Relaxed surfaces of CuAl3Si2O10 (Pca21)

Miller indices refer to the conventional cell with roughly a = 15.1 Å, b = 5.8 Å, c = 7.7 Å. A slab's termination, or an adsorbate's site, needn't be the most stable one. Unless it was free, the lattice is the bulk crystal's, which may come from another functional.

A (001) slab (24 Al, 8 Cu, 80 O and 16 Si atoms), relaxed in r2SCAN with the first 48 atoms held:
128
Lattice="11.683 0 0 0 15.0445 0 0 0 22.2262" pbc="T T F"
O 2.984 6.757 8.445
O 8.826 6.757 8.445
O 2.857 14.28 8.445
O 8.699 14.28 8.445
O 5.782 6.677 8.664
O 11.623 6.677 8.664
O 0.06 14.199 8.664
O 5.901 14.199 8.664
Al 2.925 0.843 9.133
Al 8.767 0.843 9.133
Al 2.916 8.365 9.133
Al 8.758 8.365 9.133
Si 5.837 0.72 9.151
Si 11.678 0.72 9.151
Si 0.005 8.242 9.151
Si 5.846 8.242 9.151
O 4.276 4.712 9.642
O 10.117 4.712 9.642
O 1.566 12.234 9.642
O 7.407 12.234 9.642
O 1.538 4.659 9.67
O 7.38 4.659 9.67
O 4.303 12.181 9.67
O 10.145 12.181 9.67
O 1.369 0.927 10.038
O 4.473 0.916 10.044
O 7.21 0.927 10.038
O 10.315 0.916 10.044
O 1.368 8.438 10.044
O 4.472 8.449 10.038
O 7.21 8.438 10.044
O 10.314 8.449 10.038
Si 2.922 4.478 10.544
Si 8.764 4.478 10.544
Si 2.919 12 10.544
Si 8.761 12 10.544
Al 5.821 4.6 10.561
Al 11.663 4.6 10.561
Al 0.02 12.123 10.561
Al 5.862 12.123 10.561
O 2.977 2.91 11.026
O 8.819 2.91 11.026
O 2.864 10.432 11.026
O 8.706 10.432 11.026
O 5.757 2.99 11.244
O 11.598 2.99 11.244
O 0.085 10.512 11.244
O 5.926 10.512 11.244
O 1.527 2.865 5.906
O 4.283 2.939 5.908
O 7.369 2.865 5.904
O 10.124 2.94 5.908
O 4.314 10.386 5.906
O 10.155 10.388 5.905
O 1.559 10.461 5.91
O 7.399 10.464 5.907
Al 5.838 2.969 6.697
Al 11.679 2.97 6.697
Si 2.891 3.065 6.709
Si 8.732 3.065 6.708
Al 0.003 10.493 6.697
Al 5.844 10.493 6.698
Si 2.951 10.587 6.71
Si 8.791 10.586 6.707
O 2.945 4.722 7.157
O 8.786 4.721 7.157
O 2.897 12.246 7.155
O 8.738 12.243 7.158
O 5.782 4.717 7.279
O 11.623 4.718 7.279
O 0.058 12.239 7.279
O 5.899 12.241 7.278
O 5.782 1.728 7.935
O 11.624 1.726 7.933
Cu 1.457 5.704 7.873
Cu 7.299 5.703 7.874
O 0.058 9.247 7.932
O 5.901 9.255 7.939
Cu 4.383 13.228 7.873
Cu 10.224 13.226 7.874
O 2.93 2.168 8.045
O 8.769 2.166 8.044
Al 4.343 5.576 8.047
Al 10.184 5.576 8.047
O 8.751 9.687 8.042
Al 1.497 13.099 8.046
Al 7.339 13.098 8.047
O 2.912 9.696 8.051
Al 4.4 1.803 11.634
Al 10.241 1.803 11.635
Al 1.441 9.325 11.636
Al 7.282 9.324 11.635
O 5.829 5.92 11.659
O 11.669 5.913 11.668
O 0.01 13.434 11.669
O 5.854 13.44 11.662
Cu 1.445 1.943 11.811
Cu 7.285 1.945 11.813
O 2.948 5.474 11.774
O 8.791 5.473 11.775
Cu 4.396 9.467 11.81
Cu 10.238 9.467 11.811
O 2.89 12.996 11.774
O 8.731 12.996 11.774
O 2.957 0.948 12.407
O 8.797 0.949 12.408
O 2.887 8.472 12.408
O 8.727 8.472 12.409
O 5.799 0.957 12.534
O 11.637 0.955 12.533
O 0.041 8.479 12.533
O 5.883 8.479 12.533
Al 2.951 6.725 12.998
Al 8.791 6.725 12.999
Si 5.823 6.823 12.99
Si 11.664 6.824 12.992
Al 2.89 14.248 12.998
Al 8.731 14.248 12.998
Si 0.017 14.346 12.993
Si 5.859 14.346 12.991
O 4.471 6.644 13.816
O 10.311 6.646 13.818
O 1.387 6.703 13.77
O 7.227 6.696 13.769
O 1.371 14.17 13.817
O 4.455 14.22 13.77
O 7.212 14.167 13.818
O 10.295 14.221 13.773

A (001) slab (24 Al, 8 Cu, 80 O and 16 Si atoms), relaxed in r2SCAN with the first 40 atoms held:
128
Lattice="11.683 0 0 0 15.0445 0 0 0 22.2262" pbc="T T F"
O 4.471 6.644 5.908
O 10.311 6.646 5.906
O 1.371 14.17 5.907
O 7.212 14.167 5.907
O 1.387 6.703 5.955
O 7.227 6.696 5.955
O 4.455 14.22 5.954
O 10.295 14.221 5.952
Al 2.951 6.725 6.727
Al 8.791 6.725 6.725
Si 5.823 6.823 6.735
Si 11.664 6.824 6.732
Al 2.89 14.248 6.727
Al 8.731 14.248 6.726
Si 0.017 14.346 6.732
Si 5.859 14.346 6.733
O 5.799 0.957 7.19
O 11.637 0.955 7.191
O 0.041 8.479 7.191
O 5.883 8.479 7.192
O 2.957 0.948 7.317
O 8.797 0.949 7.316
O 2.887 8.472 7.316
O 8.727 8.472 7.315
Cu 1.445 1.943 7.914
Cu 7.285 1.945 7.912
O 8.791 5.473 7.95
Cu 4.396 9.467 7.914
Cu 10.238 9.467 7.913
O 2.948 5.474 7.95
O 2.89 12.996 7.95
O 8.731 12.996 7.951
Al 4.4 1.803 8.09
Al 10.241 1.803 8.09
O 5.829 5.92 8.065
O 11.669 5.913 8.057
Al 1.441 9.325 8.088
Al 7.282 9.324 8.089
O 0.01 13.434 8.056
O 5.854 13.44 8.062
O 5.763 3.011 8.34
O 11.606 3.009 8.34
O 0.077 10.531 8.341
O 5.918 10.532 8.34
O 2.98 2.933 8.56
O 8.821 2.933 8.559
O 2.86 10.456 8.56
O 8.702 10.455 8.56
Al 0.007 4.601 9.119
Al 5.848 4.602 9.12
Al 5.834 12.125 9.119
Al 11.675 12.124 9.119
Si 2.889 4.481 9.158
Si 8.731 4.481 9.158
Si 2.951 12.003 9.158
Si 8.792 12.003 9.158
O 4.47 0.941 9.793
O 10.312 0.941 9.793
O 1.37 8.463 9.792
O 7.211 8.463 9.792
O 1.382 0.864 9.899
O 7.223 0.865 9.899
O 4.459 8.386 9.899
O 10.3 8.386 9.899
O 1.522 4.572 10.004
O 7.365 4.572 10.004
O 4.317 12.095 10.004
O 10.159 12.095 10.004
O 4.281 4.676 10.082
O 10.123 4.676 10.082
O 1.559 12.199 10.082
O 7.4 12.198 10.082
Si 11.678 8.304 10.749
Si 0.004 0.782 10.75
Si 5.845 0.782 10.75
Al 2.919 0.885 10.782
Al 8.76 0.885 10.781
Si 5.837 8.304 10.75
Al 2.921 8.407 10.781
Al 8.763 8.407 10.781
O 5.814 6.74 11.336
O 11.656 6.74 11.336
O 0.026 14.263 11.337
O 5.867 14.262 11.337
O 2.939 6.775 11.5
O 8.78 6.775 11.5
O 2.902 14.298 11.5
O 8.743 14.297 11.5
Al 4.335 5.557 11.723
Al 10.176 5.557 11.723
Al 1.505 13.079 11.723
Al 7.347 13.079 11.723
O 5.761 1.817 11.929
O 11.603 1.817 11.929
O 2.909 2.191 11.856
O 8.751 2.19 11.857
O 0.079 9.34 11.928
O 5.921 9.339 11.929
O 2.931 9.713 11.856
O 8.772 9.713 11.856
Cu 1.444 5.709 11.985
Cu 7.285 5.709 11.985
Cu 4.396 13.231 11.985
Cu 10.238 13.231 11.985
O 5.773 4.704 12.503
O 11.614 4.704 12.503
O 0.067 12.226 12.503
O 5.909 12.226 12.503
O 2.924 4.715 12.628
O 8.766 4.715 12.628
O 2.916 12.237 12.627
O 8.757 12.237 12.628
Al 5.821 3.019 13.192
Al 11.662 3.019 13.192
Si 2.875 3.1 13.181
Si 8.716 3.1 13.18
Al 0.019 10.541 13.192
Al 5.861 10.541 13.192
Si 2.966 10.622 13.18
Si 8.807 10.622 13.18
O 1.51 2.927 13.989
O 7.352 2.927 13.989
O 4.266 2.998 13.981
O 10.108 2.998 13.981
O 4.33 10.448 13.988
O 10.172 10.448 13.988
O 1.574 10.52 13.981
O 7.416 10.52 13.981

A (001) slab with H added as an adsorbate (24 Al, 8 Cu, 1 H, 80 O and 16 Si atoms, net moment 1 μB), relaxed in r2SCAN with the first 40 atoms held:
129
Lattice="11.683 0 0 0 15.0445 0 0 0 22.2262" pbc="T T F"
O 4.471 6.644 5.908
O 10.311 6.646 5.906
O 1.371 14.17 5.907
O 7.212 14.167 5.907
O 1.387 6.703 5.955
O 7.227 6.696 5.955
O 4.455 14.22 5.954
O 10.295 14.221 5.952
Al 2.951 6.725 6.727
Al 8.791 6.725 6.725
Si 5.823 6.823 6.735
Si 11.664 6.824 6.732
Al 2.89 14.248 6.727
Al 8.731 14.248 6.726
Si 0.017 14.346 6.732
Si 5.859 14.346 6.733
O 5.799 0.957 7.19
O 11.637 0.955 7.191
O 0.041 8.479 7.191
O 5.883 8.479 7.192
O 2.957 0.948 7.317
O 8.797 0.949 7.316
O 2.887 8.472 7.316
O 8.727 8.472 7.315
Cu 1.445 1.943 7.914
Cu 7.285 1.945 7.912
O 8.791 5.473 7.95
Cu 4.396 9.467 7.914
Cu 10.238 9.467 7.913
O 2.948 5.474 7.95
O 2.89 12.996 7.95
O 8.731 12.996 7.951
Al 4.4 1.803 8.09
Al 10.241 1.803 8.09
O 5.829 5.92 8.065
O 11.669 5.913 8.057
Al 1.441 9.325 8.088
Al 7.282 9.324 8.089
O 0.01 13.434 8.056
O 5.854 13.44 8.062
O 5.762 3.014 8.331
O 11.605 3.012 8.332
O 5.918 10.531 8.348
O 0.079 10.526 8.352
O 2.985 2.937 8.554
O 8.826 2.938 8.551
O 2.859 10.451 8.571
O 8.703 10.454 8.563
Al 0.009 4.596 9.113
Al 5.852 4.597 9.114
Al 5.835 12.129 9.127
Al 11.673 12.126 9.118
Si 2.892 4.477 9.155
Si 8.732 4.477 9.155
Si 2.951 12.004 9.157
Si 8.79 12.004 9.16
O 4.473 0.934 9.791
O 10.313 0.937 9.791
O 1.367 8.438 9.785
O 7.211 8.47 9.814
O 1.382 0.891 9.881
O 7.231 0.897 9.88
O 4.46 8.388 9.911
O 10.295 8.387 9.913
O 1.524 4.574 10.003
O 7.366 4.574 10.004
O 4.314 12.087 10.011
O 10.16 12.085 10.007
O 4.284 4.676 10.082
O 10.124 4.671 10.081
O 1.558 12.193 10.077
O 7.402 12.19 10.084
Si 0.012 0.774 10.739
Si 5.861 0.774 10.739
Si 11.679 8.266 10.736
Al 2.913 0.873 10.778
Al 8.757 0.87 10.779
Si 5.837 8.301 10.766
Al 2.916 8.364 10.756
Al 8.76 8.399 10.801
O 11.656 6.714 11.33
O 0.039 14.263 11.334
O 5.907 14.27 11.332
O 5.815 6.737 11.351
O 2.939 6.755 11.502
O 8.783 6.761 11.507
O 2.873 14.307 11.516
O 8.728 14.296 11.509
Al 4.34 5.538 11.724
Al 10.173 5.532 11.723
Al 1.502 13.101 11.704
Al 7.347 13.078 11.735
O 2.912 2.191 11.848
O 5.765 1.818 11.914
O 11.606 1.809 11.922
O 8.759 2.179 11.858
O 0.114 9.287 11.936
O 5.893 9.336 11.95
O 2.857 9.654 11.87
O 8.795 9.675 11.913
Cu 1.446 5.683 11.982
Cu 7.288 5.696 11.989
Cu 4.41 13.228 11.996
Cu 10.231 13.214 11.994
O 5.776 4.694 12.512
O 11.615 4.689 12.515
O 0.118 12.192 12.506
O 5.949 12.201 12.52
O 2.928 4.705 12.643
O 8.767 4.701 12.637
O 2.851 12.19 12.633
O 8.73 12.203 12.648
Al 11.627 10.539 13.094
Si 3.033 10.627 13.098
Al 5.824 3 13.185
Al 11.664 2.996 13.189
Si 2.877 3.082 13.178
Si 8.718 3.082 13.182
Al 5.908 10.546 13.211
Si 8.783 10.612 13.224
O 1.513 2.908 13.992
O 7.352 2.911 13.993
O 4.269 2.981 13.983
O 10.11 2.983 13.987
O 1.583 10.358 14.025
O 4.329 10.443 13.989
O 10.184 10.453 14.013
O 7.424 10.423 14.054
H 1.631 10.608 14.956

A (001) slab with H added as an adsorbate (24 Al, 8 Cu, 1 H, 80 O and 16 Si atoms, net moment 0.9 μB), relaxed in r2SCAN with the first 40 atoms held:
129
Lattice="11.683 0 0 0 15.0445 0 0 0 22.2262" pbc="T T F"
O 4.471 6.644 5.908
O 10.311 6.646 5.906
O 1.371 14.17 5.907
O 7.212 14.167 5.907
O 1.387 6.703 5.955
O 7.227 6.696 5.955
O 4.455 14.22 5.954
O 10.295 14.221 5.952
Al 2.951 6.725 6.727
Al 8.791 6.725 6.725
Si 5.823 6.823 6.735
Si 11.664 6.824 6.732
Al 2.89 14.248 6.727
Al 8.731 14.248 6.726
Si 0.017 14.346 6.732
Si 5.859 14.346 6.733
O 5.799 0.957 7.19
O 11.637 0.955 7.191
O 0.041 8.479 7.191
O 5.883 8.479 7.192
O 2.957 0.948 7.317
O 8.797 0.949 7.316
O 2.887 8.472 7.316
O 8.727 8.472 7.315
Cu 1.445 1.943 7.914
Cu 7.285 1.945 7.912
O 8.791 5.473 7.95
Cu 4.396 9.467 7.914
Cu 10.238 9.467 7.913
O 2.948 5.474 7.95
O 2.89 12.996 7.95
O 8.731 12.996 7.951
Al 4.4 1.803 8.09
Al 10.241 1.803 8.09
O 5.829 5.92 8.065
O 11.669 5.913 8.057
Al 1.441 9.325 8.088
Al 7.282 9.324 8.089
O 0.01 13.434 8.056
O 5.854 13.44 8.062
O 5.762 3.007 8.347
O 0.079 10.535 8.33
O 5.918 10.535 8.334
O 11.605 3.006 8.354
O 2.981 2.929 8.574
O 8.822 2.93 8.563
O 2.86 10.458 8.554
O 8.693 10.463 8.55
Al 0.007 4.607 9.125
Al 5.85 4.603 9.12
Al 5.832 12.121 9.114
Al 11.671 12.118 9.113
Si 2.894 4.484 9.16
Si 8.732 4.48 9.157
Si 2.95 11.998 9.155
Si 8.788 12 9.155
O 4.47 0.936 9.804
O 10.313 0.941 9.809
O 1.367 8.452 9.791
O 7.215 8.467 9.79
O 1.38 0.837 9.883
O 7.225 0.871 9.92
O 4.474 8.406 9.886
O 10.281 8.429 9.875
O 1.527 4.568 10.009
O 7.366 4.563 10.006
O 4.317 12.099 10.003
O 10.155 12.092 10.003
O 4.287 4.668 10.084
O 10.119 4.669 10.081
O 1.557 12.19 10.08
O 7.397 12.201 10.084
Si 0.009 0.74 10.736
Si 5.841 8.296 10.743
Si 11.655 8.298 10.735
Al 2.914 0.837 10.757
Si 5.845 0.781 10.763
Al 8.761 0.878 10.797
Al 2.935 8.388 10.781
Al 8.762 8.401 10.777
O 5.838 6.728 11.325
O 11.588 6.764 11.335
O 0.024 14.229 11.321
O 5.867 14.267 11.36
O 3.006 6.794 11.522
O 8.767 6.766 11.501
O 2.897 14.272 11.499
O 8.743 14.288 11.508
Al 4.348 5.574 11.723
Al 10.18 5.566 11.722
Al 1.504 13.047 11.722
Al 7.345 13.067 11.726
O 2.932 9.721 11.834
O 5.743 1.834 11.929
O 2.833 2.106 11.892
O 8.781 2.173 11.892
O 5.925 9.318 11.937
O 0.068 9.356 11.901
O 8.762 9.696 11.87
O 11.662 1.747 11.952
Cu 1.447 5.702 11.971
Cu 7.29 5.693 11.995
Cu 4.395 13.215 11.988
Cu 10.234 13.211 11.985
O 5.772 4.693 12.527
O 11.565 4.658 12.491
O 0.065 12.217 12.522
O 5.906 12.213 12.508
O 3.002 4.65 12.627
O 8.772 4.697 12.649
O 2.914 12.226 12.644
O 8.753 12.225 12.637
Al 11.544 3.02 13.092
Si 3.014 3.092 13.11
Al 5.84 3.012 13.214
Si 8.722 3.089 13.215
Al 0.014 10.521 13.183
Al 5.858 10.523 13.19
Si 2.964 10.602 13.172
Si 8.803 10.608 13.188
O 1.524 2.91 13.992
O 4.286 2.856 14.035
O 7.358 2.907 14.023
O 10.102 2.913 14.037
O 4.326 10.427 13.988
O 10.17 10.435 13.996
O 1.572 10.495 13.976
O 7.41 10.513 13.992
H 1.57 3.157 14.924

A (001) slab with H added as an adsorbate (24 Al, 8 Cu, 1 H, 80 O and 16 Si atoms, net moment 1 μB), relaxed in r2SCAN with the first 40 atoms held:
129
Lattice="11.683 0 0 0 15.0445 0 0 0 22.2262" pbc="T T F"
O 1.527 2.865 5.908
O 4.283 2.939 5.91
O 7.369 2.865 5.906
O 10.124 2.94 5.909
O 4.314 10.386 5.908
O 10.155 10.388 5.907
O 1.559 10.461 5.911
O 7.399 10.464 5.909
Al 5.838 2.969 6.699
Al 11.679 2.97 6.699
Si 2.891 3.065 6.71
Si 8.732 3.065 6.71
Al 0.003 10.493 6.699
Al 5.844 10.493 6.7
Si 2.951 10.587 6.712
Si 8.791 10.586 6.709
O 2.945 4.722 7.159
O 8.786 4.721 7.159
O 2.897 12.246 7.157
O 8.738 12.243 7.16
O 5.782 4.717 7.281
O 11.623 4.718 7.281
O 0.058 12.239 7.281
O 5.899 12.241 7.28
O 5.782 1.728 7.937
O 11.624 1.726 7.935
Cu 1.457 5.704 7.875
Cu 7.299 5.703 7.876
O 0.058 9.247 7.934
O 5.901 9.255 7.941
Cu 4.383 13.228 7.875
Cu 10.224 13.226 7.876
O 2.93 2.168 8.047
O 8.769 2.166 8.045
Al 4.343 5.576 8.049
Al 10.184 5.576 8.049
O 8.751 9.687 8.044
Al 1.497 13.099 8.048
Al 7.339 13.098 8.049
O 2.912 9.696 8.053
O 2.947 6.774 8.321
O 8.801 6.78 8.325
O 2.882 14.297 8.316
O 8.738 14.293 8.324
O 5.81 6.698 8.522
O 5.864 14.22 8.524
O 11.655 6.701 8.553
O 0.016 14.2 8.59
Si 0.013 0.733 9.14
Si 5.855 0.72 9.128
Al 2.914 0.847 9.091
Al 8.757 0.848 9.096
Si 5.823 8.242 9.129
Si 11.661 8.25 9.134
Al 2.93 8.369 9.085
Al 8.758 8.375 9.106
O 1.565 12.221 9.747
O 7.39 12.235 9.749
O 4.287 4.708 9.756
O 10.125 4.719 9.764
O 1.536 4.614 9.859
O 7.376 4.622 9.867
O 4.301 12.112 9.87
O 10.158 12.063 9.882
O 1.388 0.822 9.984
O 7.228 0.809 9.977
O 4.448 8.334 9.977
O 10.299 8.391 9.997
O 4.469 0.882 10.057
O 10.313 0.904 10.068
O 7.199 8.404 10.058
O 1.365 8.463 10.062
Si 2.907 4.524 10.705
Si 8.747 4.536 10.718
Al 5.849 4.631 10.745
Al 0.011 4.664 10.746
Si 2.938 12.012 10.722
Si 8.758 12.018 10.719
Al 5.835 12.117 10.742
Al 0.007 12.32 10.675
O 3 2.958 11.292
O 8.833 2.966 11.294
O 2.858 10.456 11.33
O 8.602 10.498 11.324
O 5.778 2.996 11.467
O 11.623 3.028 11.468
O 5.88 10.495 11.492
Al 4.415 1.77 11.696
Al 10.252 1.804 11.706
Al 1.514 9.214 11.739
Al 7.242 9.268 11.725
O 0.201 10.772 11.709
O 5.816 5.918 11.841
O 0.003 5.976 11.811
O 5.85 13.429 11.817
O 0.008 13.566 11.803
Cu 7.307 1.941 11.929
Cu 1.467 1.965 11.938
O 2.954 5.532 11.908
O 8.798 5.53 11.931
O 2.851 13.042 11.912
O 8.764 13.102 11.865
Cu 4.392 9.419 11.961
Cu 10.135 9.39 11.951
O 2.956 0.923 12.465
O 8.807 0.936 12.473
O 2.927 8.382 12.5
O 8.603 8.381 12.485
O 5.828 0.926 12.582
O 11.665 1.001 12.638
O 5.84 8.421 12.641
O 0.089 8.482 12.578
H 0.205 11.098 12.623
Si 0.006 6.882 13.148
Al 2.892 14.278 13.144
Al 8.742 14.287 13.138
Si 5.87 14.353 13.129
Al 2.943 6.693 13.207
Al 8.756 6.749 13.186
Si 5.811 6.792 13.191
Si 0.021 14.433 13.159
O 4.461 14.256 13.904
O 10.302 14.271 13.928
O 4.461 6.608 14.022
O 7.198 6.638 13.982
O 1.383 6.676 13.958
O 10.314 6.737 13.952
O 1.372 14.207 13.975
O 7.222 14.189 13.958

A (001) slab with H added as an adsorbate (24 Al, 8 Cu, 1 H, 80 O and 16 Si atoms, net moment 1 μB), relaxed in r2SCAN with the first 40 atoms held:
129
Lattice="11.683 0 0 0 15.0445 0 0 0 22.2262" pbc="T T F"
O 1.527 2.865 5.908
O 4.283 2.939 5.91
O 7.369 2.865 5.906
O 10.124 2.94 5.909
O 4.314 10.386 5.908
O 10.155 10.388 5.907
O 1.559 10.461 5.911
O 7.399 10.464 5.909
Al 5.838 2.969 6.699
Al 11.679 2.97 6.699
Si 2.891 3.065 6.71
Si 8.732 3.065 6.71
Al 0.003 10.493 6.699
Al 5.844 10.493 6.7
Si 2.951 10.587 6.712
Si 8.791 10.586 6.709
O 2.945 4.722 7.159
O 8.786 4.721 7.159
O 2.897 12.246 7.157
O 8.738 12.243 7.16
O 5.782 4.717 7.281
O 11.623 4.718 7.281
O 0.058 12.239 7.281
O 5.899 12.241 7.28
O 5.782 1.728 7.937
O 11.624 1.726 7.935
Cu 1.457 5.704 7.875
Cu 7.299 5.703 7.876
O 0.058 9.247 7.934
O 5.901 9.255 7.941
Cu 4.383 13.228 7.875
Cu 10.224 13.226 7.876
O 2.93 2.168 8.047
O 8.769 2.166 8.045
Al 4.343 5.576 8.049
Al 10.184 5.576 8.049
O 8.751 9.687 8.044
Al 1.497 13.099 8.048
Al 7.339 13.098 8.049
O 2.912 9.696 8.053
O 2.95 6.777 8.306
O 8.793 6.775 8.307
O 2.885 14.295 8.327
O 8.728 14.289 8.325
O 5.817 6.703 8.522
O 11.658 6.698 8.531
O 0.024 14.215 8.547
O 5.868 14.217 8.537
Si 0.012 0.726 9.132
Si 5.854 0.724 9.132
Al 8.751 0.844 9.087
Al 2.915 0.851 9.102
Si 5.824 8.244 9.129
Si 11.667 8.242 9.129
Al 2.927 8.364 9.087
Al 8.767 8.362 9.085
O 4.297 4.734 9.746
O 10.119 4.723 9.75
O 10.144 12.105 9.847
O 1.551 12.239 9.774
O 7.392 12.232 9.769
O 1.536 4.6 9.868
O 7.372 4.614 9.859
O 4.301 12.158 9.895
O 1.381 0.815 9.993
O 7.229 0.809 9.983
O 4.452 8.342 9.98
O 10.293 8.344 9.978
O 4.474 0.885 10.061
O 10.304 0.885 10.054
O 1.371 8.414 10.06
O 7.212 8.408 10.059
Si 2.92 4.532 10.705
Si 8.746 4.527 10.705
Al 0.001 4.62 10.744
Al 5.847 4.621 10.739
Si 8.775 12.023 10.693
Si 2.927 12.063 10.735
Al 11.668 12.119 10.718
Al 5.831 12.156 10.759
O 3.064 3.004 11.31
O 8.828 2.972 11.309
O 2.838 10.501 11.323
O 8.676 10.48 11.31
O 5.785 2.997 11.481
O 11.571 3.023 11.482
O 0.06 10.513 11.472
O 5.902 10.523 11.479
Al 4.411 1.778 11.713
Al 10.249 1.797 11.683
Al 1.427 9.291 11.701
Al 7.26 9.284 11.698
O 5.828 5.918 11.835
O 11.661 5.946 11.811
Cu 1.476 1.945 11.934
Cu 7.298 1.932 11.942
O 2.948 5.601 11.865
O 8.785 5.559 11.895
Cu 4.371 9.467 11.937
Cu 10.213 9.453 11.931
O 2.852 13.089 11.928
O 8.775 13.055 11.892
O 5.892 13.437 11.871
O 11.609 13.39 11.859
O 3.014 0.906 12.481
O 8.83 0.905 12.471
O 8.715 8.446 12.481
O 2.876 8.459 12.486
O 5.816 0.92 12.62
O 11.572 0.887 12.605
O 0.011 8.463 12.609
O 5.847 8.455 12.597
Al 2.939 6.762 13.147
Si 5.806 6.836 13.147
Si 11.648 6.839 13.138
Al 8.665 14.289 13.065
Si 0.084 14.379 13.077
Al 8.779 6.753 13.153
Al 2.945 14.308 13.176
Si 5.852 14.36 13.188
O 1.371 6.742 13.922
O 7.213 6.747 13.93
O 4.455 6.677 13.982
O 10.299 6.674 13.978
O 10.301 14.103 13.988
O 1.376 14.217 13.98
O 4.48 14.177 13.993
O 7.234 14.208 14.006
H 10.346 14.324 14.925

A (001) slab with H added as an adsorbate (24 Al, 8 Cu, 1 H, 80 O and 16 Si atoms, net moment 1 μB), relaxed in r2SCAN with the first 40 atoms held:
129
Lattice="11.683 0 0 0 15.0445 0 0 0 22.2262" pbc="T T F"
O 1.527 2.865 5.908
O 4.283 2.939 5.91
O 7.369 2.865 5.906
O 10.124 2.94 5.909
O 4.314 10.386 5.908
O 10.155 10.388 5.907
O 1.559 10.461 5.911
O 7.399 10.464 5.909
Al 5.838 2.969 6.699
Al 11.679 2.97 6.699
Si 2.891 3.065 6.71
Si 8.732 3.065 6.71
Al 0.003 10.493 6.699
Al 5.844 10.493 6.7
Si 2.951 10.587 6.712
Si 8.791 10.586 6.709
O 2.945 4.722 7.159
O 8.786 4.721 7.159
O 2.897 12.246 7.157
O 8.738 12.243 7.16
O 5.782 4.717 7.281
O 11.623 4.718 7.281
O 0.058 12.239 7.281
O 5.899 12.241 7.28
O 5.782 1.728 7.937
O 11.624 1.726 7.935
Cu 1.457 5.704 7.875
Cu 7.299 5.703 7.876
O 0.058 9.247 7.934
O 5.901 9.255 7.941
Cu 4.383 13.228 7.875
Cu 10.224 13.226 7.876
O 2.93 2.168 8.047
O 8.769 2.166 8.045
Al 4.343 5.576 8.049
Al 10.184 5.576 8.049
O 8.751 9.687 8.044
Al 1.497 13.099 8.048
Al 7.339 13.098 8.049
O 2.912 9.696 8.053
O 2.956 6.772 8.332
O 8.795 6.77 8.319
O 2.89 14.298 8.306
O 8.731 14.298 8.307
O 5.814 6.696 8.547
O 11.657 6.693 8.537
O 0.021 14.224 8.525
O 5.867 14.22 8.529
Si 0.015 0.721 9.128
Si 5.858 0.72 9.129
Al 2.913 0.84 9.087
Al 8.756 0.841 9.085
Si 11.666 8.244 9.129
Si 5.832 8.251 9.135
Al 2.925 8.374 9.099
Al 8.771 8.366 9.089
O 1.541 12.259 9.744
O 4.285 4.7 9.76
O 10.13 4.72 9.778
O 7.41 12.243 9.751
O 1.535 4.63 9.888
O 7.379 4.62 9.881
O 4.306 12.119 9.872
O 10.153 12.14 9.855
O 1.387 0.818 9.979
O 7.231 0.823 9.979
O 4.457 8.34 9.991
O 10.295 8.332 9.982
O 4.47 0.884 10.059
O 10.31 0.894 10.06
O 1.365 8.407 10.059
O 7.221 8.404 10.062
Si 2.913 4.504 10.71
Si 8.753 4.539 10.727
Al 5.845 4.596 10.724
Si 8.782 12.046 10.704
Si 2.918 12.056 10.705
Al 5.844 12.142 10.746
Al 11.675 12.145 10.736
Al 0.006 4.637 10.761
O 3.001 2.949 11.293
O 8.845 2.983 11.331
O 2.763 10.533 11.311
O 8.714 10.484 11.305
O 5.778 2.987 11.469
O 11.623 3.003 11.479
O 0.038 10.516 11.478
O 5.975 10.551 11.483
Al 4.417 1.756 11.698
Al 10.258 1.773 11.7
Al 1.423 9.309 11.702
Al 7.285 9.318 11.701
O 0.012 13.438 11.837
O 5.863 13.473 11.806
Cu 1.467 1.936 11.933
Cu 7.312 1.938 11.935
O 2.999 5.501 11.935
O 8.783 5.583 11.906
O 0.002 5.92 11.873
O 5.757 5.86 11.87
Cu 4.378 9.467 11.9
Cu 10.219 9.451 11.949
O 2.891 13.128 11.863
O 8.74 13.072 11.899
O 2.965 0.935 12.492
O 8.806 0.924 12.473
O 2.827 8.413 12.451
O 8.718 8.44 12.497
O 5.832 0.941 12.61
O 11.672 0.934 12.597
O 0.017 8.448 12.621
O 5.936 8.406 12.597
Al 2.818 6.777 13.059
Si 5.955 6.849 13.08
Al 2.902 14.282 13.149
Al 8.743 14.275 13.15
Si 0.033 14.36 13.147
Si 5.877 14.359 13.137
Al 8.801 6.76 13.19
Si 11.656 6.84 13.192
O 4.47 14.261 13.922
O 10.308 14.271 13.928
O 7.237 6.608 13.99
O 1.367 6.668 13.992
O 4.473 6.68 13.978
O 10.306 6.675 14.027
O 1.384 14.2 13.983
O 7.225 14.194 13.978
H 4.518 6.962 14.899
